Relaxed point defects in LuTaO4 (P2/c)

Each is one defect in a periodic cell, named by the atoms that it adds and removes. Nearby atoms may have rearranged, and its site needn't be the most stable one. Unless it was free, the lattice is the bulk crystal's, which may come from another functional.

Zr in place of one Ta atom (Lu32O128Ta31Zr, charge +1), relaxed in r2SCAN:
192
Lattice="-9.044 0 -10.3744 10.1082 -10.8529 -0.0358 -10.1082 -10.8529 0.0358" pbc="T T T"
O -7.485 -19.281 -10.354
O -10.406 -13.218 -10.356
O -5.339 -13.195 -10.385
O -7.694 -8.5 -10.378
O -10.384 -2.367 -10.354
O -10.339 -18.659 -10.342
O -10.387 -7.79 -10.345
O -5.324 -7.79 -10.339
O -7.94 -16.605 -10.059
O -12.882 -16.727 -9.859
O -17.905 -11.255 -9.912
O -7.845 -11.303 -9.876
O -2.772 -11.273 -9.897
O -7.821 -5.871 -9.888
O -12.755 -5.78 -9.919
O -12.901 -11.256 -9.845
O -15.104 -7.228 -9.669
Lu -4.035 -14.967 -9.162
Lu -9.207 -15.021 -9.145
Ta -11.72 -12.481 -9.068
Ta -6.651 -12.515 -9.097
Ta -1.588 -12.488 -9.105
Lu -9.167 -9.609 -9.067
Lu -4.124 -9.588 -9.081
Lu 0.937 -9.635 -9.073
Ta -11.685 -7.055 -9.066
Ta -6.648 -7.072 -9.063
Ta -1.586 -7.089 -9.095
Lu -9.155 -4.17 -9.072
Lu -4.11 -4.177 -9.079
Ta -6.65 -1.616 -9.086
Zr -6.96 -17.779 -8.897
Lu -14.233 -9.528 -8.935
O -5.018 -17.033 -8.644
O -10.473 -16.757 -8.253
O -10.511 -11.305 -8.255
O -0.385 -11.307 -8.296
O -10.478 -5.879 -8.26
O -5.452 -5.872 -8.268
O -15.562 -11.282 -8.231
O -5.471 -11.336 -8.25
O -5.604 -14.026 -7.831
O -10.654 -13.94 -7.76
O -0.563 -13.936 -7.797
O -7.969 -13.31 -7.825
O -13.015 -13.22 -7.78
O -2.925 -13.224 -7.84
O -0.615 -8.555 -7.809
O -12.984 -7.806 -7.766
O -7.958 -7.812 -7.782
O -2.923 -7.782 -7.801
O -5.596 -3.061 -7.784
O -7.98 -2.397 -7.844
O -8.17 -18.815 -7.71
O -10.626 -8.507 -7.739
O -5.593 -8.505 -7.724
O -5.66 -19.331 -7.605
O -7.829 -16.072 -7.497
O -3.07 -15.854 -7.312
O -8.09 -10.453 -7.285
O 2.038 -10.521 -7.33
O -3.073 -10.437 -7.295
O -8.087 -5.012 -7.288
O -3.044 -4.998 -7.299
O -13.151 -10.421 -7.235
Ta -6.903 -14.698 -6.526
Ta -1.874 -14.659 -6.509
Ta -11.963 -14.646 -6.466
Lu -9.44 -12.162 -6.491
Lu -4.376 -12.12 -6.471
Lu 0.674 -12.147 -6.501
Ta -11.932 -9.224 -6.458
Ta -6.92 -9.247 -6.463
Ta -1.888 -9.241 -6.484
Lu -9.427 -6.702 -6.473
Lu -4.391 -6.699 -6.475
Lu 0.613 -6.74 -6.452
Ta -6.906 -3.795 -6.498
Ta -6.954 -20.139 -6.416
Lu -4.34 -17.649 -6.434
Lu -14.491 -12.121 -6.444
O -5.668 -15.907 -5.794
O -0.678 -15.858 -5.713
O -10.77 -10.455 -5.668
O 4.367 -10.473 -5.657
O -0.684 -10.437 -5.69
O -5.722 -4.995 -5.682
O -0.655 -4.999 -5.706
O -5.739 -10.445 -5.632
O -8.233 -13.986 -5.266
O 1.876 -13.909 -5.266
O -3.178 -19.337 -5.221
O -3.188 -13.91 -5.226
O -5.869 -13.267 -5.191
O -0.818 -13.232 -5.182
O -8.224 -8.514 -5.184
O -3.195 -8.495 -5.195
O 1.872 -8.522 -5.162
O -0.826 -7.818 -5.171
O -3.177 -3.056 -5.227
O -5.86 -2.376 -5.166
O -5.857 -18.686 -5.082
O -10.912 -13.236 -5.149
O -10.911 -7.826 -5.139
O -5.862 -7.817 -5.091
O -8.336 -16.721 -4.737
O -3.312 -16.726 -4.695
O -13.42 -11.28 -4.658
O -8.373 -11.337 -4.71
O -3.331 -11.277 -4.683
O 1.731 -11.288 -4.718
O -8.364 -5.877 -4.695
O -3.306 -5.859 -4.705
Ta -2.129 -17.938 -3.891
Lu -4.664 -15.038 -3.916
Lu 0.391 -14.999 -3.94
Ta -7.164 -12.506 -3.897
Ta -2.132 -12.492 -3.899
Ta 2.941 -12.482 -3.923
Lu -9.73 -9.61 -3.907
Lu -4.67 -9.568 -3.861
Lu 0.376 -9.613 -3.881
Lu 5.444 -9.591 -3.904
Ta -7.186 -7.053 -3.851
Ta -2.138 -7.069 -3.886
Ta 2.921 -7.078 -3.888
Lu -4.656 -4.152 -3.902
Lu 0.408 -4.177 -3.912
Ta -2.129 -1.642 -3.908
O -5.994 -16.704 -3.086
O -0.946 -16.707 -3.128
O -11.048 -11.3 -3.058
O -0.951 -11.296 -3.081
O 4.105 -11.276 -3.085
O -0.922 -5.878 -3.103
O -5.98 -5.848 -3.083
O -6.068 -11.249 -3.018
O 1.603 -13.208 -2.658
O -1.08 -19.354 -2.589
O -3.434 -18.628 -2.589
O -6.128 -13.911 -2.587
O -1.101 -13.921 -2.594
O 3.969 -13.902 -2.618
O -8.503 -13.24 -2.65
O -3.463 -13.182 -2.61
O -1.097 -8.497 -2.563
O -8.531 -7.837 -2.606
O -3.454 -7.775 -2.602
O 1.609 -7.786 -2.602
O -1.065 -3.071 -2.584
O -3.434 -2.361 -2.621
O 3.985 -8.475 -2.548
O -6.136 -8.392 -2.391
O 1.498 -15.85 -2.202
O -3.619 -15.819 -2.111
O -8.662 -10.49 -2.142
O -3.607 -10.394 -2.086
O 1.465 -10.415 -2.1
O 6.53 -10.407 -2.121
O -3.561 -4.984 -2.124
O 1.494 -5.002 -2.134
Lu 0.094 -17.506 -1.363
Ta -2.375 -20.075 -1.28
Lu -4.925 -17.53 -1.275
Ta -7.443 -14.633 -1.294
Ta -2.437 -14.612 -1.309
Ta 2.64 -14.634 -1.349
Lu -9.984 -12.158 -1.28
Lu -4.915 -12.069 -1.263
Lu 0.133 -12.115 -1.301
Lu 5.197 -12.103 -1.319
Ta -7.538 -9.285 -1.332
Ta -2.41 -9.205 -1.269
Ta 2.661 -9.219 -1.289
Lu 0.14 -6.689 -1.296
Lu -4.868 -6.607 -1.284
Ta -2.367 -3.789 -1.302
O 3.897 -15.772 -0.558
O -1.278 -15.844 -0.517
O -1.222 -10.416 -0.476
O 3.848 -10.417 -0.477
O 8.932 -10.426 -0.529
O -1.161 -4.976 -0.509
O 3.861 -4.958 -0.501
O -6.227 -10.212 -0.392
O 1.323 -13.891 -0.079
O 6.407 -13.872 -0.084
O 1.34 -3.056 -0.059
O -3.745 -13.883 -0.016
O -6.427 -13.143 0.003
O -3.734 -8.454 0.003
O 6.426 -8.494 -0.023

Na in place of one Lu atom (Lu15NaO64Ta16), loosely relaxed in r2SCAN:
96
Lattice="0 10.8529 0 -10.1082 5.4265 0.0358 -1.0641 5.4265 10.4102" pbc="T T T"
O -1.33 8.525 0.023
O -6.347 8.478 0.101
O -8.745 13.176 0.066
O -6.387 13.904 0.053
O -8.775 4.971 0.408
O -3.865 5.055 0.48
O -3.859 10.435 0.522
O -8.931 10.435 0.575
Ta -2.683 3.842 1.189
Na -10.088 6.64 1.207
Ta -2.729 9.16 1.24
Lu -5.231 6.721 1.321
Lu -5.219 12.078 1.295
Ta -7.692 14.675 1.321
Ta -7.766 9.176 1.353
Lu -10.208 12.116 1.362
O -1.389 4.809 2.136
O -6.451 4.986 2.126
O -6.578 10.413 2.125
O -1.648 10.561 2.241
O -1.942 12.02 2.263
O -1.601 7.918 2.609
O -4.013 8.474 2.551
O -8.985 13.94 2.614
O -6.69 7.77 2.661
O -9.007 8.558 2.743
O -6.56 13.247 2.693
O -3.595 13.851 2.694
O -4.051 5.867 3.083
O -4.319 11.243 3.168
O -9.174 11.362 3.169
O -9.132 16.656 3.167
Ta -8.034 7.044 3.937
Ta -2.924 7.119 3.904
Lu -5.536 9.553 3.929
Ta -7.928 12.539 3.933
Lu -5.423 15.058 3.935
Lu -10.434 9.672 4.033
Ta -3.066 12.316 4
Lu -10.452 15.041 3.972
O -6.752 5.875 4.723
O -1.694 5.935 4.67
O -1.748 11.245 4.793
O -6.813 11.287 4.763
O -1.916 13.89 5.08
O -4.249 7.817 5.165
O -1.871 8.516 5.23
O -4.311 13.225 5.222
O -9.279 13.265 5.201
O -9.31 7.801 5.268
O -6.935 8.477 5.304
O -6.916 13.935 5.259
O -4.342 5.016 5.708
O -4.347 10.464 5.685
O -9.41 10.45 5.782
O -9.43 15.869 5.751
Lu -5.719 6.719 6.527
Ta -3.184 9.232 6.524
Lu -5.744 12.119 6.543
Lu -10.762 12.161 6.539
Ta -3.168 14.626 6.465
Ta -8.239 14.655 6.537
Ta -8.242 9.208 6.573
Lu -10.756 17.525 6.566
O -1.938 4.948 7.227
O -7.051 10.432 7.35
O -7.062 15.876 7.327
O -2.007 10.405 7.375
O -2.185 7.74 7.776
O -4.531 8.53 7.768
O -2.14 13.193 7.782
O -9.57 13.928 7.787
O -4.469 13.969 7.815
O -7.196 7.814 7.883
O -7.186 13.266 7.87
O -9.562 19.35 7.862
O -9.7 11.335 8.319
O -4.641 11.321 8.314
O -4.704 16.763 8.327
O -9.705 16.72 8.352
Ta -3.447 7.067 9.135
Lu -6.005 9.586 9.112
Ta -3.432 12.509 9.092
Lu -6.001 15.044 9.096
Lu -11.036 20.517 9.141
Ta -8.515 12.523 9.15
Lu -11.005 15.019 9.185
Ta -8.523 17.93 9.161
O -2.331 16.659 9.844
O -7.306 11.311 9.925
O -7.334 16.702 9.937
O -2.282 11.323 9.971
O -2.494 8.581 10.306
O -4.822 7.819 10.419
O -4.752 13.243 10.404
O -9.796 13.344 10.357

Na in place of one Lu atom (Lu31NaO128Ta32, charge -2), relaxed in r2SCAN:
192
Lattice="-9.044 0 -10.3744 10.1082 -10.8529 -0.0358 -10.1082 -10.8529 0.0358" pbc="T T T"
O -10.392 -13.195 -10.357
O -5.334 -13.209 -10.373
O -10.381 -7.786 -10.354
O -5.344 -7.782 -10.374
O -15.438 -13.223 -10.338
O -15.397 -7.797 -10.311
O -10.383 -2.37 -10.341
O -17.838 -11.309 -9.952
O -12.903 -16.724 -9.852
O -7.837 -16.688 -9.853
O -12.887 -11.292 -9.882
O -7.845 -11.289 -9.883
O -2.827 -11.315 -9.891
O -12.89 -5.869 -9.871
O -7.847 -5.872 -9.888
Ta -6.665 -17.944 -9.072
Lu -9.176 -15.008 -9.073
Lu -4.122 -15.026 -9.087
Ta -11.708 -12.49 -9.063
Ta -6.646 -12.49 -9.085
Ta -1.591 -12.481 -9.093
Lu -14.242 -9.593 -9.065
Lu -9.178 -9.59 -9.074
Lu -4.111 -9.593 -9.081
Na 0.934 -9.627 -9.108
Ta -11.7 -7.068 -9.065
Ta -6.654 -7.069 -9.082
Ta -1.581 -7.092 -9.111
Lu -9.177 -4.163 -9.073
Lu -4.124 -4.172 -9.095
Ta -6.655 -1.628 -9.09
O -10.517 -16.689 -8.295
O -5.451 -16.725 -8.294
O -15.527 -11.314 -8.256
O -10.51 -11.289 -8.265
O -5.467 -11.291 -8.265
O -10.508 -5.872 -8.26
O -5.465 -5.869 -8.276
O -0.515 -11.309 -8.196
O -5.584 -19.377 -7.785
O -0.555 -13.95 -7.796
O -5.606 -13.921 -7.775
O -13.02 -13.209 -7.774
O -7.963 -13.196 -7.79
O -2.917 -13.223 -7.809
O -10.651 -8.496 -7.758
O -5.617 -8.498 -7.774
O -13.01 -7.782 -7.772
O -7.974 -7.786 -7.794
O -2.957 -7.797 -7.835
O -5.587 -3.084 -7.751
O -7.972 -2.371 -7.807
O -7.864 -18.535 -7.659
O -10.652 -13.907 -7.748
O -0.57 -8.386 -7.746
O -8.136 -15.802 -7.266
O -3.05 -15.848 -7.3
O 2.069 -10.48 -7.274
O -13.145 -10.417 -7.277
O -8.111 -10.413 -7.287
O -3.068 -10.399 -7.282
O -8.103 -4.993 -7.285
O -3.06 -4.985 -7.295
Ta -6.937 -20.08 -6.497
Lu -9.466 -17.541 -6.498
Lu -4.405 -17.549 -6.496
Ta -11.973 -14.636 -6.467
Ta -6.917 -14.633 -6.478
Ta -1.864 -14.639 -6.499
Lu -9.448 -12.113 -6.473
Lu -4.378 -12.109 -6.489
Lu 0.673 -12.075 -6.531
Ta -11.969 -9.21 -6.466
Ta -6.918 -9.215 -6.481
Ta -1.841 -9.195 -6.517
Lu -9.443 -6.684 -6.47
Lu -4.382 -6.694 -6.496
Ta -6.912 -3.786 -6.482
Lu -14.505 -12.098 -6.449
O -5.729 -15.838 -5.679
O -0.667 -15.838 -5.692
O -10.77 -10.411 -5.67
O -5.727 -10.413 -5.672
O -0.678 -10.395 -5.667
O 4.413 -10.399 -5.708
O -5.73 -4.995 -5.669
O -0.681 -4.984 -5.692
O -3.173 -19.35 -5.215
O -5.853 -18.628 -5.151
O -8.232 -13.918 -5.182
O -3.183 -13.92 -5.207
O 1.882 -13.928 -5.223
O -10.922 -13.214 -5.156
O -5.87 -13.208 -5.168
O -0.814 -13.207 -5.192
O -8.231 -8.487 -5.199
O -3.167 -8.487 -5.21
O 1.894 -8.529 -5.184
O -10.921 -7.78 -5.162
O -5.862 -7.791 -5.168
O -0.804 -7.782 -5.161
O -3.176 -3.07 -5.208
O -5.865 -2.359 -5.165
O -8.379 -16.731 -4.684
O -3.32 -16.721 -4.705
O -13.413 -11.291 -4.665
O -8.365 -11.292 -4.695
O -3.327 -11.294 -4.691
O 1.71 -11.306 -4.688
O -8.372 -5.865 -4.682
O -3.321 -5.866 -4.701
Ta -2.13 -17.927 -3.891
Lu -4.655 -15.03 -3.886
Lu 0.398 -15.024 -3.903
Ta -7.186 -12.493 -3.872
Ta -2.125 -12.493 -3.901
Ta 2.921 -12.496 -3.915
Lu -9.708 -9.588 -3.875
Lu -4.656 -9.585 -3.886
Lu 0.399 -9.589 -3.897
Lu 5.452 -9.584 -3.921
Ta -7.179 -7.068 -3.879
Ta -2.132 -7.069 -3.894
Ta 2.928 -7.073 -3.917
Lu -4.654 -4.168 -3.886
Lu 0.398 -4.171 -3.905
Ta -2.123 -1.643 -3.894
O -5.99 -16.721 -3.068
O -0.932 -16.73 -3.088
O -11.02 -11.307 -3.084
O -5.984 -11.294 -3.082
O -0.946 -11.292 -3.078
O 4.102 -11.291 -3.107
O -5.99 -5.866 -3.072
O -0.939 -5.865 -3.091
O -1.097 -19.382 -2.625
O -3.458 -18.628 -2.622
O -6.128 -13.921 -2.566
O -1.079 -13.917 -2.591
O 3.974 -13.923 -2.601
O -8.497 -13.208 -2.581
O -3.441 -13.207 -2.605
O 1.612 -13.214 -2.617
O -6.144 -8.486 -2.562
O -1.08 -8.488 -2.574
O 3.97 -8.497 -2.593
O -8.507 -7.782 -2.612
O -3.448 -7.791 -2.604
O 1.611 -7.78 -2.61
O -1.084 -3.075 -2.587
O -3.445 -2.36 -2.608
O -3.581 -15.838 -2.093
O 1.479 -15.837 -2.117
O -8.631 -10.396 -2.106
O -3.584 -10.413 -2.101
O 1.461 -10.411 -2.103
O 6.493 -10.4 -2.135
O -3.58 -4.995 -2.103
O 1.465 -4.986 -2.116
Ta -2.372 -20.08 -1.276
Lu -4.904 -17.55 -1.275
Lu 0.155 -17.539 -1.274
Ta -7.447 -14.639 -1.274
Ta -2.393 -14.632 -1.294
Ta 2.663 -14.635 -1.306
Lu -4.933 -12.11 -1.284
Lu 0.137 -12.112 -1.301
Lu 5.196 -12.099 -1.324
Ta -7.469 -9.196 -1.255
Ta -2.393 -9.216 -1.292
Ta 2.659 -9.211 -1.307
Lu -4.929 -6.695 -1.278
Lu 0.132 -6.685 -1.304
Ta -2.398 -3.787 -1.29
Lu -9.983 -12.076 -1.241
O 8.838 -10.479 -0.57
O -1.173 -15.8 -0.506
O 3.859 -15.838 -0.513
O -6.241 -10.399 -0.491
O -1.199 -10.413 -0.487
O 3.835 -10.417 -0.496
O -1.206 -4.993 -0.488
O 3.848 -4.995 -0.508
O 1.368 -19.238 -0.063
O -1.447 -18.533 -0.115
O 6.385 -13.938 -0.057
O -3.704 -13.921 0.002
O 1.342 -13.907 -0.025
O -3.693 -8.498 0.001
O 1.341 -8.496 -0.015
O 6.382 -8.524 -0.023
O 1.353 -3.097 -0.013

Sr in place of one Lu atom (Lu15O64SrTa16, charge +1), loosely relaxed in r2SCAN:
96
Lattice="0 10.8529 0 -10.1082 5.4265 0.0358 -1.0641 5.4265 10.4102" pbc="T T T"
O -1.325 8.513 0.035
O -6.326 8.48 0.103
O -8.731 13.146 0.062
O -6.374 13.894 0.053
O -8.791 4.917 0.403
O -3.875 5.046 0.492
O -3.842 10.423 0.509
O -8.937 10.429 0.575
Ta -2.723 3.826 1.235
Ta -2.76 9.111 1.233
Sr -10.13 6.71 1.251
Lu -5.237 6.705 1.324
Ta -7.729 9.21 1.336
Lu -5.194 12.087 1.287
Ta -7.677 14.629 1.326
Lu -10.211 12.103 1.369
O -6.473 4.98 2.128
O -6.585 10.437 2.134
O -1.405 4.779 2.155
O -1.7 10.518 2.284
O -2.107 11.956 2.324
O -4.041 8.442 2.539
O -1.624 7.89 2.619
O -9.002 13.918 2.605
O -6.695 7.785 2.666
O -9.022 8.525 2.693
O -6.58 13.234 2.678
O -3.633 13.799 2.71
O -4.05 5.846 3.08
O -4.38 11.219 3.135
O -9.172 11.334 3.174
O -9.104 16.64 3.224
Ta -2.935 7.099 3.912
Lu -5.536 9.551 3.92
Ta -7.935 12.525 3.934
Lu -5.418 15.05 3.941
Ta -7.999 7.061 3.97
Lu -10.446 15.009 4.005
Lu -10.443 9.667 4.055
Ta -3.161 12.213 4.112
O -6.734 5.883 4.73
O -1.698 5.929 4.681
O -1.711 11.235 4.799
O -6.805 11.287 4.777
O -4.255 7.873 5.149
O -1.939 13.857 5.098
O -9.309 7.838 5.249
O -9.288 13.272 5.187
O -4.358 13.276 5.233
O -6.93 13.945 5.243
O -6.932 8.483 5.308
O -1.863 8.504 5.254
O -4.209 10.598 5.587
O -4.325 5.051 5.7
O -9.406 10.468 5.793
O -9.418 15.892 5.752
Lu -5.713 6.736 6.519
Ta -3.159 9.271 6.509
Lu -10.754 12.171 6.547
Ta -3.167 14.648 6.462
Ta -8.231 14.678 6.526
Ta -8.237 9.227 6.578
Lu -5.75 12.144 6.551
Lu -10.743 17.548 6.56
O -1.929 4.966 7.219
O -7.055 15.895 7.327
O -1.998 10.44 7.371
O -7.046 10.453 7.353
O -4.517 8.563 7.73
O -2.161 7.802 7.801
O -2.116 13.216 7.806
O -9.556 13.926 7.757
O -4.449 13.981 7.821
O -9.551 19.344 7.849
O -7.181 7.831 7.887
O -7.155 13.289 7.862
O -9.692 11.338 8.336
O -4.624 11.317 8.289
O -9.695 16.713 8.348
O -4.703 16.782 8.308
Ta -3.464 7.095 9.099
Lu -6.002 9.595 9.113
Ta -8.473 12.529 9.11
Ta -3.418 12.498 9.089
Lu -0.932 15.044 9.066
Lu -5.988 15.054 9.086
Lu -11.01 15.032 9.168
Ta -8.507 17.916 9.155
O -2.352 16.651 9.784
O -7.305 11.308 9.922
O -7.329 16.689 9.944
O -2.287 11.302 9.973
O -9.756 13.39 10.291
O -4.824 7.839 10.382
O -2.472 8.528 10.388
O -4.754 13.213 10.396

Sr in place of one Lu atom (Lu31O128SrTa32, charge -1), loosely relaxed in r2SCAN:
192
Lattice="-9.044 0 -10.3744 10.1082 -10.8529 -0.0358 -10.1082 -10.8529 0.0358" pbc="T T T"
O -10.389 -13.207 -10.354
O -5.333 -13.214 -10.371
O -5.342 -7.787 -10.374
O -15.427 -13.237 -10.336
O -15.384 -7.793 -10.314
O -10.38 -7.791 -10.35
O -10.38 -2.377 -10.338
O -17.853 -11.353 -9.962
O -12.911 -16.713 -9.868
O -7.831 -16.692 -9.858
O -12.89 -11.295 -9.88
O -7.844 -11.294 -9.884
O -2.813 -11.317 -9.89
O -12.888 -5.867 -9.871
O -7.849 -5.877 -9.888
Ta -6.63 -17.917 -9.085
Lu -9.177 -15.012 -9.073
Lu -4.12 -15.025 -9.085
Ta -11.706 -12.494 -9.065
Ta -6.649 -12.493 -9.083
Ta -1.61 -12.515 -9.094
Lu -14.235 -9.595 -9.066
Lu -9.178 -9.595 -9.074
Lu -4.12 -9.595 -9.081
Sr 0.93 -9.576 -9.11
Ta -11.7 -7.071 -9.065
Ta -6.655 -7.072 -9.083
Ta -1.617 -7.064 -9.1
Lu -9.177 -4.173 -9.074
Lu -4.127 -4.172 -9.097
Ta -6.638 -1.661 -9.089
O -10.523 -16.692 -8.291
O -5.444 -16.712 -8.28
O -15.543 -11.316 -8.258
O -10.512 -11.294 -8.264
O -5.466 -11.294 -8.268
O -10.507 -5.876 -8.26
O -5.468 -5.867 -8.277
O -0.503 -11.353 -8.187
O -5.584 -19.365 -7.779
O -0.564 -13.968 -7.79
O -5.608 -13.925 -7.774
O -13.021 -13.215 -7.777
O -7.966 -13.208 -7.794
O -2.929 -13.238 -7.811
O -10.653 -8.499 -7.756
O -5.619 -8.502 -7.779
O -13.013 -7.787 -7.773
O -7.975 -7.791 -7.798
O -2.971 -7.794 -7.834
O -5.593 -3.085 -7.755
O -7.976 -2.376 -7.809
O -7.889 -18.579 -7.72
O -10.654 -13.914 -7.75
O -0.605 -8.356 -7.691
O -3.05 -15.858 -7.3
O -8.127 -15.821 -7.271
O -13.15 -10.42 -7.277
O -8.109 -10.42 -7.288
O -3.069 -10.401 -7.282
O -8.103 -4.997 -7.287
O -3.055 -4.991 -7.305
O 2.094 -10.499 -7.206
Ta -6.901 -20.062 -6.465
Lu -9.465 -17.531 -6.481
Lu -4.39 -17.546 -6.488
Ta -1.868 -14.654 -6.491
Ta -11.972 -14.639 -6.469
Ta -6.918 -14.639 -6.479
Lu -14.499 -12.107 -6.451
Lu -9.446 -12.115 -6.473
Lu -4.385 -12.113 -6.488
Lu 0.672 -12.12 -6.485
Ta -11.97 -9.215 -6.467
Ta -6.92 -9.219 -6.485
Ta -1.879 -9.198 -6.475
Lu -9.442 -6.689 -6.474
Lu -4.393 -6.684 -6.493
Ta -6.92 -3.789 -6.481
O -5.728 -15.842 -5.676
O -0.672 -15.849 -5.686
O -10.769 -10.411 -5.672
O -5.727 -10.415 -5.672
O -0.679 -10.395 -5.676
O 4.427 -10.4 -5.702
O -5.732 -4.991 -5.668
O -0.68 -4.99 -5.693
O -3.173 -19.345 -5.214
O -8.231 -13.919 -5.188
O -3.184 -13.919 -5.206
O 1.872 -13.92 -5.229
O -10.923 -13.223 -5.159
O -5.868 -13.21 -5.169
O -0.817 -13.219 -5.181
O -8.233 -8.484 -5.208
O -3.186 -8.479 -5.194
O 1.887 -8.506 -5.199
O -10.919 -7.784 -5.159
O -5.868 -7.785 -5.179
O -3.18 -3.068 -5.215
O -5.871 -2.358 -5.167
O -5.857 -18.632 -5.149
O -0.813 -7.779 -5.138
O -8.38 -16.723 -4.682
O -3.316 -16.718 -4.703
O -13.413 -11.289 -4.668
O -8.364 -11.291 -4.692
O -3.321 -11.291 -4.697
O 1.706 -11.308 -4.668
O -8.368 -5.85 -4.694
O -3.321 -5.859 -4.702
Ta -2.122 -17.921 -3.9
Lu -4.655 -15.026 -3.886
Lu 0.397 -15.022 -3.902
Ta -7.182 -12.495 -3.879
Ta -2.129 -12.494 -3.895
Ta 2.924 -12.499 -3.906
Lu -9.703 -9.586 -3.88
Lu -4.656 -9.594 -3.886
Lu 0.392 -9.585 -3.894
Lu 5.451 -9.582 -3.922
Ta -7.177 -7.052 -3.895
Ta -2.134 -7.052 -3.878
Ta 2.919 -7.068 -3.909
Lu -4.655 -4.164 -3.886
Lu 0.4 -4.169 -3.907
Ta -2.127 -1.646 -3.904
O -5.995 -16.717 -3.071
O -0.932 -16.723 -3.092
O -11.017 -11.308 -3.106
O -5.99 -11.291 -3.076
O -0.947 -11.291 -3.082
O 4.101 -11.289 -3.105
O -5.99 -5.859 -3.072
O -0.943 -5.85 -3.079
O -1.09 -19.359 -2.611
O -3.455 -18.632 -2.624
O -6.127 -13.92 -2.567
O -1.08 -13.918 -2.585
O 3.977 -13.921 -2.594
O -8.495 -13.219 -2.593
O -3.443 -13.21 -2.604
O 1.612 -13.223 -2.615
O -6.125 -8.479 -2.579
O -1.078 -8.484 -2.565
O 3.97 -8.492 -2.594
O -8.498 -7.78 -2.636
O -3.444 -7.786 -2.594
O 1.607 -7.785 -2.615
O -1.075 -3.067 -2.58
O -3.44 -2.358 -2.606
O -3.582 -15.842 -2.097
O 1.478 -15.843 -2.116
O -8.631 -10.395 -2.098
O -3.584 -10.415 -2.102
O 1.458 -10.411 -2.102
O 6.478 -10.4 -2.143
O -3.578 -4.991 -2.105
O 1.469 -4.996 -2.124
Ta -2.411 -20.062 -1.309
Lu -4.922 -17.546 -1.286
Lu 0.155 -17.53 -1.294
Ta -7.443 -14.655 -1.282
Ta -2.393 -14.639 -1.294
Ta 2.662 -14.639 -1.304
Lu -9.985 -12.122 -1.288
Lu -4.926 -12.113 -1.286
Lu 0.135 -12.115 -1.301
Lu 5.188 -12.107 -1.323
Ta -7.432 -9.198 -1.298
Ta -2.391 -9.219 -1.289
Ta 2.659 -9.215 -1.306
Lu -4.918 -6.683 -1.281
Lu 0.13 -6.689 -1.3
Ta -2.391 -3.789 -1.291
O 8.811 -10.498 -0.64
O -1.183 -15.82 -0.502
O 3.853 -15.843 -0.504
O -6.241 -10.401 -0.49
O -1.201 -10.42 -0.485
O 3.84 -10.42 -0.497
O -1.207 -4.997 -0.487
O 3.848 -5.004 -0.509
O 1.403 -19.209 -0.119
O -1.422 -18.578 -0.055
O 6.389 -13.939 -0.053
O -3.703 -13.925 0
O 1.343 -13.913 -0.024
O -3.691 -8.502 0.005
O 1.342 -8.499 -0.018
O 6.381 -8.512 -0.03
O 1.361 -3.115 -0.019
